Relaxed structures from a DFT study of an adlayer of atomic P on Mo(110)

They can include metastable forms and reference structures, such as a clean host or a free molecule. Learned potentials proposed many of the starting structures, and made any amorphous part.

A slab (Mo64P12), relaxed in rev-vdW-DF2 with the first 32 atoms held:
76
Lattice="10.9074 0 0 -3.6358 10.2836 0 0 0 22.5" pbc="T T F"
Mo 0 0 6
Mo 2.727 0 6
Mo 5.454 0 6
Mo 8.181 0 6
Mo -0.909 2.571 6
Mo 1.818 2.571 6
Mo 4.545 2.571 6
Mo 7.272 2.571 6
Mo -1.818 5.142 6
Mo 0.909 5.142 6
Mo 3.636 5.142 6
Mo 6.363 5.142 6
Mo -2.727 7.713 6
Mo 0 7.713 6
Mo 2.727 7.713 6
Mo 5.454 7.713 6
Mo 0.909 1.285 8.226
Mo 3.636 1.285 8.226
Mo 6.363 1.285 8.226
Mo 9.089 1.285 8.226
Mo 0 3.856 8.226
Mo 2.727 3.856 8.226
Mo 5.454 3.856 8.226
Mo 8.181 3.856 8.226
Mo -0.909 6.427 8.226
Mo 1.818 6.427 8.226
Mo 4.545 6.427 8.226
Mo 7.272 6.427 8.226
Mo -1.818 8.998 8.226
Mo 0.909 8.998 8.226
Mo 3.636 8.998 8.226
Mo 6.363 8.998 8.226
Mo 1.817 2.579 10.412
Mo 7.27 2.579 10.412
Mo 3.628 5.141 10.412
Mo 9.082 5.141 10.412
Mo -0.001 7.72 10.413
Mo 5.452 7.72 10.412
Mo 1.81 10.283 10.412
Mo 7.264 10.283 10.412
Mo 2.723 0.002 10.511
Mo 8.177 0.003 10.51
Mo 4.531 2.58 10.463
Mo 9.985 2.58 10.463
Mo 0.905 5.144 10.51
Mo 6.359 5.144 10.511
Mo 2.714 7.723 10.463
Mo 8.167 7.722 10.464
Mo 0.835 1.338 12.579
Mo 6.289 1.338 12.579
Mo 2.785 3.815 12.616
Mo 8.239 3.815 12.616
Mo -0.983 6.48 12.579
Mo 4.47 6.48 12.579
Mo 0.968 8.957 12.616
Mo 6.421 8.957 12.616
Mo 3.62 1.275 12.777
Mo 9.074 1.276 12.776
Mo 0.005 3.873 12.775
Mo 5.458 3.875 12.777
Mo 1.803 6.417 12.776
Mo 7.256 6.418 12.777
Mo -1.814 9.016 12.777
Mo 3.64 9.016 12.777
P 0.145 0.001 14.499
P 5.597 0.002 14.498
P 1.864 2.435 14.499
P 7.319 2.434 14.498
P -1.675 5.144 14.498
P 3.78 5.142 14.498
P 0.047 7.577 14.499
P 5.5 7.576 14.498
P 1.516 4.713 14.717
P 6.969 4.711 14.718
P -0.301 9.854 14.718
P 5.154 9.852 14.718

A slab (Mo64P12), relaxed in rev-vdW-DF2 with the first 32 atoms held:
76
Lattice="10.9074 0 0 -3.6358 10.2836 0 0 0 22.5" pbc="T T F"
Mo 0 0 6
Mo 2.727 0 6
Mo 5.454 0 6
Mo 8.181 0 6
Mo -0.909 2.571 6
Mo 1.818 2.571 6
Mo 4.545 2.571 6
Mo 7.272 2.571 6
Mo -1.818 5.142 6
Mo 0.909 5.142 6
Mo 3.636 5.142 6
Mo 6.363 5.142 6
Mo -2.727 7.713 6
Mo 0 7.713 6
Mo 2.727 7.713 6
Mo 5.454 7.713 6
Mo 0.909 1.285 8.226
Mo 3.636 1.285 8.226
Mo 6.363 1.285 8.226
Mo 9.089 1.285 8.226
Mo 0 3.856 8.226
Mo 2.727 3.856 8.226
Mo 5.454 3.856 8.226
Mo 8.181 3.856 8.226
Mo -0.909 6.427 8.226
Mo 1.818 6.427 8.226
Mo 4.545 6.427 8.226
Mo 7.272 6.427 8.226
Mo -1.818 8.998 8.226
Mo 0.909 8.998 8.226
Mo 3.636 8.998 8.226
Mo 6.363 8.998 8.226
Mo 0 0 10.423
Mo 5.454 0 10.424
Mo 0.909 5.142 10.424
Mo 6.363 5.141 10.424
Mo 2.727 0 10.454
Mo 8.18 0 10.455
Mo 4.531 2.55 10.451
Mo 1.832 2.592 10.451
Mo 7.286 2.592 10.451
Mo 9.984 2.55 10.451
Mo -1.818 5.142 10.455
Mo 3.636 5.142 10.455
Mo -2.713 7.733 10.451
Mo -0.014 7.692 10.451
Mo 2.741 7.733 10.451
Mo 5.44 7.692 10.451
Mo 0.983 1.295 12.641
Mo 6.437 1.295 12.641
Mo -0.074 3.848 12.64
Mo 5.38 3.848 12.64
Mo 1.892 6.437 12.641
Mo 7.346 6.437 12.642
Mo 0.835 8.99 12.64
Mo 6.289 8.99 12.64
Mo 3.722 1.273 12.721
Mo 9.176 1.273 12.721
Mo 2.641 3.868 12.722
Mo 8.095 3.868 12.722
Mo -0.822 6.415 12.722
Mo 4.63 6.415 12.721
Mo -1.904 9.01 12.722
Mo 3.55 9.01 12.721
P 5.455 -0.001 14.431
P 0.91 5.141 14.431
P 6.364 5.141 14.431
P -3.635 10.282 14.431
P 2.198 2.114 14.619
P 7.652 2.114 14.619
P 4.169 3.026 14.618
P 9.621 3.027 14.618
P -2.347 7.254 14.619
P 3.104 7.258 14.619
P -0.378 8.172 14.619
P 5.077 8.168 14.619

A slab (Mo64P12), relaxed in rev-vdW-DF2 with the first 32 atoms held:
76
Lattice="10.9074 0 0 -3.6358 10.2836 0 0 0 22.5" pbc="T T F"
Mo 0 0 6
Mo 2.727 0 6
Mo 5.454 0 6
Mo 8.181 0 6
Mo -0.909 2.571 6
Mo 1.818 2.571 6
Mo 4.545 2.571 6
Mo 7.272 2.571 6
Mo -1.818 5.142 6
Mo 0.909 5.142 6
Mo 3.636 5.142 6
Mo 6.363 5.142 6
Mo -2.727 7.713 6
Mo 0 7.713 6
Mo 2.727 7.713 6
Mo 5.454 7.713 6
Mo 0.909 1.285 8.226
Mo 3.636 1.285 8.226
Mo 6.363 1.285 8.226
Mo 9.089 1.285 8.226
Mo 0 3.856 8.226
Mo 2.727 3.856 8.226
Mo 5.454 3.856 8.226
Mo 8.181 3.856 8.226
Mo -0.909 6.427 8.226
Mo 1.818 6.427 8.226
Mo 4.545 6.427 8.226
Mo 7.272 6.427 8.226
Mo -1.818 8.998 8.226
Mo 0.909 8.998 8.226
Mo 3.636 8.998 8.226
Mo 6.363 8.998 8.226
Mo 10.893 0.003 10.403
Mo 1.81 2.584 10.403
Mo 7.278 2.572 10.412
Mo -1.817 5.135 10.412
Mo 3.625 5.147 10.414
Mo 0.011 7.707 10.409
Mo 5.446 7.721 10.413
Mo 1.827 10.275 10.409
Mo 2.705 0.016 10.48
Mo 8.186 0 10.505
Mo -0.91 2.572 10.46
Mo 4.543 2.571 10.473
Mo 0.911 5.137 10.505
Mo 6.373 5.135 10.514
Mo -2.728 7.714 10.473
Mo 2.707 7.727 10.493
Mo 0.882 1.305 12.602
Mo 6.312 1.308 12.596
Mo 2.794 3.83 12.607
Mo 8.26 3.8 12.616
Mo 4.515 6.449 12.584
Mo -0.947 6.467 12.595
Mo 6.41 8.944 12.606
Mo 0.839 9.048 12.598
Mo 3.628 1.303 12.71
Mo -1.837 9 12.71
Mo 9.086 1.251 12.761
Mo 0.032 3.871 12.761
Mo 5.475 3.872 12.779
Mo 1.813 6.449 12.846
Mo 7.263 6.402 12.779
Mo 3.615 8.995 12.846
P 5.242 0.229 14.494
P 1.948 2.389 14.491
P 7.358 2.411 14.499
P -1.639 5.114 14.499
P 3.807 5.117 14.502
P 5.535 7.559 14.501
P -0.283 7.834 14.494
P -3.419 10.22 14.491
P 1.534 4.658 14.724
P 7.01 4.683 14.725
P 5.21 9.855 14.724
P 1.999 8.231 14.752

A slab (Mo64P12), relaxed in rev-vdW-DF2 with the first 32 atoms held:
76
Lattice="10.9074 0 0 -3.6358 10.2836 0 0 0 22.5" pbc="T T F"
Mo 0 0 6
Mo 2.727 0 6
Mo 5.454 0 6
Mo 8.181 0 6
Mo -0.909 2.571 6
Mo 1.818 2.571 6
Mo 4.545 2.571 6
Mo 7.272 2.571 6
Mo -1.818 5.142 6
Mo 0.909 5.142 6
Mo 3.636 5.142 6
Mo 6.363 5.142 6
Mo -2.727 7.713 6
Mo 0 7.713 6
Mo 2.727 7.713 6
Mo 5.454 7.713 6
Mo 0.909 1.285 8.226
Mo 3.636 1.285 8.226
Mo 6.363 1.285 8.226
Mo 9.089 1.285 8.226
Mo 0 3.856 8.226
Mo 2.727 3.856 8.226
Mo 5.454 3.856 8.226
Mo 8.181 3.856 8.226
Mo -0.909 6.427 8.226
Mo 1.818 6.427 8.226
Mo 4.545 6.427 8.226
Mo 7.272 6.427 8.226
Mo -1.818 8.998 8.226
Mo 0.909 8.998 8.226
Mo 3.636 8.998 8.226
Mo 6.363 8.998 8.226
Mo 2.727 0 10.423
Mo 7.272 2.571 10.423
Mo 0.909 5.142 10.422
Mo 5.454 7.713 10.423
Mo 0.014 0.02 10.452
Mo 8.181 0 10.455
Mo 1.818 2.57 10.456
Mo 4.559 2.591 10.451
Mo 9.984 2.551 10.452
Mo 3.622 5.122 10.452
Mo 6.363 5.142 10.455
Mo -1.804 5.162 10.452
Mo 0 7.713 10.456
Mo 2.742 7.733 10.452
Mo 8.166 7.692 10.451
Mo 1.803 10.263 10.451
Mo 6.379 1.212 12.64
Mo 3.62 1.358 12.639
Mo 0.016 3.783 12.638
Mo 8.165 3.93 12.641
Mo 4.559 6.355 12.643
Mo 1.8 6.5 12.638
Mo -1.802 8.925 12.64
Mo 6.346 9.072 12.641
Mo 0.948 1.208 12.723
Mo 9.049 1.363 12.721
Mo 5.494 3.778 12.721
Mo 2.686 3.935 12.721
Mo -0.869 6.349 12.721
Mo 7.231 6.505 12.72
Mo 3.676 8.921 12.721
Mo 0.87 9.076 12.722
P 2.727 0 14.43
P 7.266 2.574 14.43
P 0.909 5.142 14.43
P 5.459 7.711 14.431
P 10.345 0.207 14.62
P -0.353 2.368 14.616
P 3.983 2.776 14.617
P 4.199 4.936 14.62
P 8.527 5.347 14.619
P -2.166 7.508 14.618
P 2.172 7.916 14.616
P 2.38 10.078 14.62

A slab (Mo64P14), relaxed in rev-vdW-DF2 with the first 32 atoms held:
78
Lattice="10.9074 0 0 -3.6358 10.2836 0 0 0 22.5" pbc="T T F"
Mo 0 0 6
Mo 2.727 0 6
Mo 5.454 0 6
Mo 8.181 0 6
Mo -0.909 2.571 6
Mo 1.818 2.571 6
Mo 4.545 2.571 6
Mo 7.272 2.571 6
Mo -1.818 5.142 6
Mo 0.909 5.142 6
Mo 3.636 5.142 6
Mo 6.363 5.142 6
Mo -2.727 7.713 6
Mo 0 7.713 6
Mo 2.727 7.713 6
Mo 5.454 7.713 6
Mo 0.909 1.285 8.226
Mo 3.636 1.285 8.226
Mo 6.363 1.285 8.226
Mo 9.089 1.285 8.226
Mo 0 3.856 8.226
Mo 2.727 3.856 8.226
Mo 5.454 3.856 8.226
Mo 8.181 3.856 8.226
Mo -0.909 6.427 8.226
Mo 1.818 6.427 8.226
Mo 4.545 6.427 8.226
Mo 7.272 6.427 8.226
Mo -1.818 8.998 8.226
Mo 0.909 8.998 8.226
Mo 3.636 8.998 8.226
Mo 6.363 8.998 8.226
Mo 2.734 0.03 10.441
Mo -0.901 2.572 10.408
Mo 6.373 5.104 10.432
Mo 9.092 5.13 10.436
Mo 0.916 5.172 10.441
Mo -2.719 7.714 10.408
Mo 4.555 10.246 10.432
Mo 7.274 10.272 10.436
Mo 1.819 2.565 10.454
Mo 4.554 2.575 10.473
Mo 7.278 2.589 10.455
Mo 3.642 5.135 10.467
Mo 0.002 7.707 10.454
Mo 2.736 7.717 10.473
Mo 5.46 7.731 10.455
Mo 1.824 10.277 10.467
Mo 9.084 1.157 12.614
Mo 6.426 1.283 12.613
Mo 0.83 1.364 12.624
Mo 7.267 6.299 12.614
Mo 4.608 6.425 12.613
Mo -0.988 6.506 12.624
Mo 2.65 3.826 12.668
Mo 8.282 3.761 12.696
Mo -0.003 3.995 12.677
Mo 6.464 8.903 12.696
Mo 0.832 8.968 12.668
Mo -1.821 9.137 12.677
Mo 3.702 1.293 12.793
Mo 1.884 6.435 12.793
Mo 5.392 3.867 12.859
Mo 3.574 9.009 12.859
P 5.482 0.059 14.522
P 9.938 2.526 14.454
P 3.664 5.201 14.522
P 8.12 7.667 14.454
P 2.141 0.503 14.576
P 6.862 2.703 14.595
P 7.048 4.876 14.622
P 0.323 5.645 14.576
P 5.044 7.845 14.595
P 5.23 10.018 14.622
P 1.277 2.767 14.674
P 3.995 2.954 14.7
P -0.541 7.909 14.674
P 2.178 8.096 14.7

A slab (Mo64P14), relaxed in rev-vdW-DF2 with the first 32 atoms held:
78
Lattice="10.9074 0 0 -3.6358 10.2836 0 0 0 22.5" pbc="T T F"
Mo 0 0 6
Mo 2.727 0 6
Mo 5.454 0 6
Mo 8.181 0 6
Mo -0.909 2.571 6
Mo 1.818 2.571 6
Mo 4.545 2.571 6
Mo 7.272 2.571 6
Mo -1.818 5.142 6
Mo 0.909 5.142 6
Mo 3.636 5.142 6
Mo 6.363 5.142 6
Mo -2.727 7.713 6
Mo 0 7.713 6
Mo 2.727 7.713 6
Mo 5.454 7.713 6
Mo 0.909 1.285 8.226
Mo 3.636 1.285 8.226
Mo 6.363 1.285 8.226
Mo 9.089 1.285 8.226
Mo 0 3.856 8.226
Mo 2.727 3.856 8.226
Mo 5.454 3.856 8.226
Mo 8.181 3.856 8.226
Mo -0.909 6.427 8.226
Mo 1.818 6.427 8.226
Mo 4.545 6.427 8.226
Mo 7.272 6.427 8.226
Mo -1.818 8.998 8.226
Mo 0.909 8.998 8.226
Mo 3.636 8.998 8.226
Mo 6.363 8.998 8.226
Mo 1.821 2.576 10.404
Mo 0.91 5.141 10.438
Mo 3.632 5.137 10.404
Mo 9.079 5.127 10.43
Mo -2.728 7.713 10.438
Mo 0.01 7.727 10.43
Mo 5.457 7.718 10.404
Mo 7.268 10.279 10.404
Mo 2.728 0.002 10.466
Mo 5.459 0.007 10.495
Mo 4.541 2.574 10.453
Mo 7.266 2.564 10.495
Mo 9.997 2.569 10.466
Mo 6.362 5.14 10.466
Mo 2.728 7.715 10.466
Mo 4.549 10.281 10.454
Mo -0.909 6.427 12.472
Mo 0.909 1.285 12.557
Mo 8.176 3.85 12.638
Mo 2.662 3.902 12.592
Mo 4.545 6.427 12.557
Mo 0.913 9.005 12.638
Mo 6.428 8.952 12.592
Mo 6.362 1.286 12.72
Mo 9.15 1.227 12.783
Mo 3.575 1.344 12.781
Mo -0.022 3.881 12.793
Mo 5.378 3.894 12.782
Mo 1.787 6.44 12.794
Mo 7.303 6.414 12.793
Mo -1.795 8.973 12.793
Mo 3.711 8.96 12.783
P 1.668 2.584 14.481
P 3.574 5.277 14.482
P 5.515 7.577 14.482
P -3.488 10.271 14.482
P 7.305 2.614 14.632
P 9.541 2.83 14.635
P 6.759 4.795 14.635
P 0.075 5.731 14.572
P -1.894 7.124 14.572
P 2.33 8.058 14.636
P -0.451 10.026 14.634
P 1.788 10.238 14.631
P 3.941 2.999 14.718
P 5.149 9.856 14.718

A slab (Mo64P14), relaxed in rev-vdW-DF2 with the first 32 atoms held:
78
Lattice="10.9074 0 0 -3.6358 10.2836 0 0 0 22.5" pbc="T T F"
Mo 0 0 6
Mo 2.727 0 6
Mo 5.454 0 6
Mo 8.181 0 6
Mo -0.909 2.571 6
Mo 1.818 2.571 6
Mo 4.545 2.571 6
Mo 7.272 2.571 6
Mo -1.818 5.142 6
Mo 0.909 5.142 6
Mo 3.636 5.142 6
Mo 6.363 5.142 6
Mo -2.727 7.713 6
Mo 0 7.713 6
Mo 2.727 7.713 6
Mo 5.454 7.713 6
Mo 0.909 1.285 8.226
Mo 3.636 1.285 8.226
Mo 6.363 1.285 8.226
Mo 9.089 1.285 8.226
Mo 0 3.856 8.226
Mo 2.727 3.856 8.226
Mo 5.454 3.856 8.226
Mo 8.181 3.856 8.226
Mo -0.909 6.427 8.226
Mo 1.818 6.427 8.226
Mo 4.545 6.427 8.226
Mo 7.272 6.427 8.226
Mo -1.818 8.998 8.226
Mo 0.909 8.998 8.226
Mo 3.636 8.998 8.226
Mo 6.363 8.998 8.226
Mo 0 0.016 10.413
Mo 2.725 0.02 10.414
Mo 9.985 2.57 10.448
Mo 0.923 5.143 10.448
Mo 0 7.697 10.413
Mo 2.724 7.729 10.449
Mo 8.183 7.692 10.414
Mo 4.547 10.268 10.449
Mo 1.818 2.567 10.473
Mo 4.52 2.572 10.46
Mo 7.292 2.581 10.455
Mo -1.818 5.146 10.473
Mo 3.615 5.132 10.454
Mo 6.387 5.141 10.46
Mo 5.416 7.73 10.461
Mo 1.856 10.267 10.462
Mo -1.818 8.998 12.47
Mo 0 3.857 12.601
Mo 5.454 3.857 12.605
Mo 3.681 1.23 12.667
Mo 9.094 1.183 12.652
Mo 6.38 1.363 12.659
Mo 4.527 6.35 12.658
Mo 1.813 6.53 12.652
Mo 7.226 6.483 12.668
Mo 0.818 9.005 12.674
Mo 6.454 8.992 12.674
Mo 0.942 1.28 12.775
Mo -0.942 6.433 12.774
Mo 2.696 3.85 12.863
Mo 8.213 3.862 12.863
Mo 3.636 8.998 12.906
P 5.527 0.012 14.521
P -0.88 2.621 14.51
P 0.881 5.091 14.51
P 5.381 7.7 14.521
P 7.802 2.161 14.633
P 4.406 2.775 14.563
P 6.503 4.937 14.563
P 3.106 5.552 14.632
P -0.809 8.315 14.556
P -2.827 9.682 14.556
P 2.324 2.062 14.682
P 8.585 5.651 14.682
P 2.208 8.068 14.682
P 5.065 9.928 14.682

A slab (Mo64P14), relaxed in rev-vdW-DF2 with the first 32 atoms held:
78
Lattice="10.9074 0 0 -3.6358 10.2836 0 0 0 22.5" pbc="T T F"
Mo 0 0 6
Mo 2.727 0 6
Mo 5.454 0 6
Mo 8.181 0 6
Mo -0.909 2.571 6
Mo 1.818 2.571 6
Mo 4.545 2.571 6
Mo 7.272 2.571 6
Mo -1.818 5.142 6
Mo 0.909 5.142 6
Mo 3.636 5.142 6
Mo 6.363 5.142 6
Mo -2.727 7.713 6
Mo 0 7.713 6
Mo 2.727 7.713 6
Mo 5.454 7.713 6
Mo 0.909 1.285 8.226
Mo 3.636 1.285 8.226
Mo 6.363 1.285 8.226
Mo 9.089 1.285 8.226
Mo 0 3.856 8.226
Mo 2.727 3.856 8.226
Mo 5.454 3.856 8.226
Mo 8.181 3.856 8.226
Mo -0.909 6.427 8.226
Mo 1.818 6.427 8.226
Mo 4.545 6.427 8.226
Mo 7.272 6.427 8.226
Mo -1.818 8.998 8.226
Mo 0.909 8.998 8.226
Mo 3.636 8.998 8.226
Mo 6.363 8.998 8.226
Mo -0.011 0.038 10.432
Mo 8.178 0.012 10.436
Mo 7.263 2.571 10.408
Mo 3.629 5.113 10.441
Mo -1.829 5.18 10.431
Mo 6.36 5.154 10.436
Mo 5.445 7.713 10.408
Mo 1.811 10.254 10.441
Mo 2.72 0.008 10.467
Mo 1.808 2.567 10.473
Mo 4.543 2.578 10.454
Mo 9.991 2.554 10.456
Mo 0.903 5.15 10.466
Mo -0.01 7.709 10.473
Mo 2.725 7.72 10.454
Mo 8.174 7.696 10.456
Mo 5.532 3.78 12.625
Mo -0.064 3.861 12.613
Mo 8.185 3.987 12.614
Mo 3.715 8.921 12.625
Mo -1.882 9.002 12.614
Mo 6.367 9.128 12.614
Mo 6.364 1.148 12.676
Mo 3.712 1.319 12.667
Mo 8.988 1.383 12.696
Mo 4.547 6.291 12.677
Mo 1.894 6.46 12.667
Mo 7.17 6.525 12.696
Mo 2.659 3.852 12.792
Mo 0.841 8.994 12.794
Mo 0.97 1.277 12.859
Mo -0.847 6.418 12.859
P 7.334 2.617 14.454
P 0.882 5.083 14.521
P 5.516 7.76 14.455
P -0.936 10.226 14.521
P 10.223 0.267 14.622
P -0.5 2.441 14.595
P 4.22 4.641 14.576
P 8.406 5.409 14.621
P -2.318 7.581 14.597
P 2.403 9.782 14.575
P 2.368 2.19 14.699
P 5.088 2.374 14.676
P 0.551 7.331 14.7
P 3.268 7.517 14.677

A slab (Mo64P16), relaxed in rev-vdW-DF2 with the first 32 atoms held:
80
Lattice="10.9074 0 0 -3.6358 10.2836 0 0 0 22.5" pbc="T T F"
Mo 0 0 6
Mo 2.727 0 6
Mo 5.454 0 6
Mo 8.181 0 6
Mo -0.909 2.571 6
Mo 1.818 2.571 6
Mo 4.545 2.571 6
Mo 7.272 2.571 6
Mo -1.818 5.142 6
Mo 0.909 5.142 6
Mo 3.636 5.142 6
Mo 6.363 5.142 6
Mo -2.727 7.713 6
Mo 0 7.713 6
Mo 2.727 7.713 6
Mo 5.454 7.713 6
Mo 0.909 1.285 8.226
Mo 3.636 1.285 8.226
Mo 6.363 1.285 8.226
Mo 9.089 1.285 8.226
Mo 0 3.856 8.226
Mo 2.727 3.856 8.226
Mo 5.454 3.856 8.226
Mo 8.181 3.856 8.226
Mo -0.909 6.427 8.226
Mo 1.818 6.427 8.226
Mo 4.545 6.427 8.226
Mo 7.272 6.427 8.226
Mo -1.818 8.998 8.226
Mo 0.909 8.998 8.226
Mo 3.636 8.998 8.226
Mo 6.363 8.998 8.226
Mo 10.892 0.009 10.372
Mo 1.834 2.563 10.372
Mo 3.649 5.13 10.372
Mo 5.44 7.725 10.372
Mo 8.169 0.008 10.454
Mo 4.556 2.563 10.454
Mo 7.283 2.587 10.477
Mo 9.982 2.59 10.474
Mo 0.9 5.148 10.475
Mo 6.387 5.133 10.473
Mo -1.808 5.156 10.499
Mo -2.718 7.707 10.474
Mo -0.01 7.699 10.499
Mo 2.703 7.721 10.474
Mo -0.892 10.264 10.473
Mo 1.807 10.268 10.477
Mo 0.909 1.285 12.512
Mo 2.773 3.824 12.532
Mo 4.545 6.427 12.512
Mo 6.317 9.031 12.53
Mo 6.364 1.285 12.658
Mo 0.141 3.79 12.749
Mo 8.254 3.961 12.738
Mo 7.163 6.538 12.746
Mo 0.835 8.894 12.739
Mo -1.958 9.063 12.746
Mo 3.607 1.29 12.786
Mo 9.118 1.28 12.788
Mo 5.44 3.883 12.785
Mo 1.928 6.316 12.75
Mo -0.908 6.427 12.824
Mo 3.65 8.972 12.788
P 0.087 0.05 14.451
P 1.73 2.519 14.452
P 3.655 5.243 14.452
P 5.435 7.614 14.451
P 5.466 0.014 14.585
P 7.262 2.555 14.585
P 9.606 2.853 14.671
P 3.982 2.97 14.691
P 6.76 4.869 14.667
P 0.558 5.389 14.674
P -2.374 7.464 14.667
P 2.331 7.987 14.672
P 5.109 9.884 14.695
P -0.517 10 14.666
P -1.813 5.14 14.782
P 0.007 7.707 14.782

A slab (Mo64P16), relaxed in rev-vdW-DF2 with the first 32 atoms held:
80
Lattice="10.9074 0 0 -3.6358 10.2836 0 0 0 22.5" pbc="T T F"
Mo 0 0 6
Mo 2.727 0 6
Mo 5.454 0 6
Mo 8.181 0 6
Mo -0.909 2.571 6
Mo 1.818 2.571 6
Mo 4.545 2.571 6
Mo 7.272 2.571 6
Mo -1.818 5.142 6
Mo 0.909 5.142 6
Mo 3.636 5.142 6
Mo 6.363 5.142 6
Mo -2.727 7.713 6
Mo 0 7.713 6
Mo 2.727 7.713 6
Mo 5.454 7.713 6
Mo 0.909 1.285 8.226
Mo 3.636 1.285 8.226
Mo 6.363 1.285 8.226
Mo 9.089 1.285 8.226
Mo 0 3.856 8.226
Mo 2.727 3.856 8.226
Mo 5.454 3.856 8.226
Mo 8.181 3.856 8.226
Mo -0.909 6.427 8.226
Mo 1.818 6.427 8.226
Mo 4.545 6.427 8.226
Mo 7.272 6.427 8.226
Mo -1.818 8.998 8.226
Mo 0.909 8.998 8.226
Mo 3.636 8.998 8.226
Mo 6.363 8.998 8.226
Mo 0 0 10.363
Mo 1.818 2.571 10.363
Mo 3.636 5.142 10.363
Mo 5.454 7.713 10.363
Mo 5.454 0 10.51
Mo 8.168 0.009 10.465
Mo 4.558 2.562 10.467
Mo 7.272 2.571 10.51
Mo 9.986 2.58 10.465
Mo -1.818 5.142 10.51
Mo 6.376 5.133 10.466
Mo 0.896 5.151 10.465
Mo -2.714 7.704 10.467
Mo 0 7.713 10.51
Mo 2.714 7.722 10.465
Mo -0.896 10.275 10.467
Mo 0.908 1.285 12.531
Mo 2.726 3.857 12.531
Mo 4.544 6.428 12.531
Mo 6.362 8.998 12.531
Mo 9.193 1.212 12.732
Mo 3.531 1.36 12.737
Mo 0.103 3.783 12.73
Mo 5.348 3.931 12.736
Mo 1.921 6.354 12.732
Mo 7.166 6.502 12.737
Mo 3.739 8.925 12.731
Mo -1.923 9.072 12.736
Mo 6.363 1.285 12.794
Mo 8.181 3.856 12.793
Mo -0.909 6.427 12.793
Mo 0.909 8.998 12.794
P 1.819 2.57 14.398
P 3.637 5.142 14.398
P 5.455 7.712 14.398
P -3.636 10.282 14.398
P 7.829 0.247 14.642
P 9.648 2.82 14.642
P 0.557 5.389 14.642
P 2.376 7.962 14.642
P 5.442 0.008 14.742
P 4.893 2.326 14.651
P 7.266 2.575 14.742
P 6.71 4.895 14.651
P 9.078 5.15 14.741
P -2.379 7.468 14.652
P -0.008 7.717 14.742
P -0.562 10.037 14.652

A slab (Mo64P16), relaxed in rev-vdW-DF2 with the first 32 atoms held:
80
Lattice="10.9074 0 0 -3.6358 10.2836 0 0 0 22.5" pbc="T T F"
Mo 0 0 6
Mo 2.727 0 6
Mo 5.454 0 6
Mo 8.181 0 6
Mo -0.909 2.571 6
Mo 1.818 2.571 6
Mo 4.545 2.571 6
Mo 7.272 2.571 6
Mo -1.818 5.142 6
Mo 0.909 5.142 6
Mo 3.636 5.142 6
Mo 6.363 5.142 6
Mo -2.727 7.713 6
Mo 0 7.713 6
Mo 2.727 7.713 6
Mo 5.454 7.713 6
Mo 0.909 1.285 8.226
Mo 3.636 1.285 8.226
Mo 6.363 1.285 8.226
Mo 9.089 1.285 8.226
Mo 0 3.856 8.226
Mo 2.727 3.856 8.226
Mo 5.454 3.856 8.226
Mo 8.181 3.856 8.226
Mo -0.909 6.427 8.226
Mo 1.818 6.427 8.226
Mo 4.545 6.427 8.226
Mo 7.272 6.427 8.226
Mo -1.818 8.998 8.226
Mo 0.909 8.998 8.226
Mo 3.636 8.998 8.226
Mo 6.363 8.998 8.226
Mo 4.546 2.576 10.358
Mo 6.372 5.145 10.376
Mo 8.18 7.704 10.376
Mo -0.913 10.281 10.358
Mo 1.835 10.272 10.447
Mo 1.804 2.58 10.451
Mo 7.306 2.558 10.466
Mo 9.993 2.559 10.502
Mo -1.804 5.132 10.48
Mo 0.919 5.151 10.502
Mo 3.63 5.166 10.464
Mo 0.024 7.684 10.466
Mo 2.737 7.714 10.514
Mo 5.439 7.723 10.462
Mo 4.547 10.273 10.514
Mo 7.247 10.281 10.464
Mo 3.618 1.299 12.545
Mo 5.468 3.844 12.532
Mo 7.276 6.425 12.539
Mo -1.801 8.989 12.531
Mo 0.985 1.213 12.688
Mo 6.258 1.348 12.674
Mo 0.024 3.838 12.723
Mo 2.821 3.809 12.687
Mo 4.66 6.363 12.748
Mo 6.461 8.912 12.75
Mo 0.816 9.077 12.675
Mo 9.087 1.267 12.842
Mo 8.108 3.913 12.779
Mo 1.833 6.433 12.843
Mo -0.987 6.478 12.778
Mo 3.637 8.995 12.845
P 2.733 0.016 14.397
P 4.531 2.56 14.397
P 1.466 2.822 14.492
P 6.242 5.099 14.481
P -2.728 7.843 14.48
P 10.607 0.277 14.624
P 3.276 5.335 14.623
P 2.163 10.041 14.564
P 7.504 2.211 14.658
P 9.605 2.952 14.668
P 0.411 5.385 14.668
P 8.504 5.557 14.711
P 0.42 7.614 14.659
P 5.163 7.917 14.718
P 2.86 7.586 14.786
P 4.712 10.199 14.784
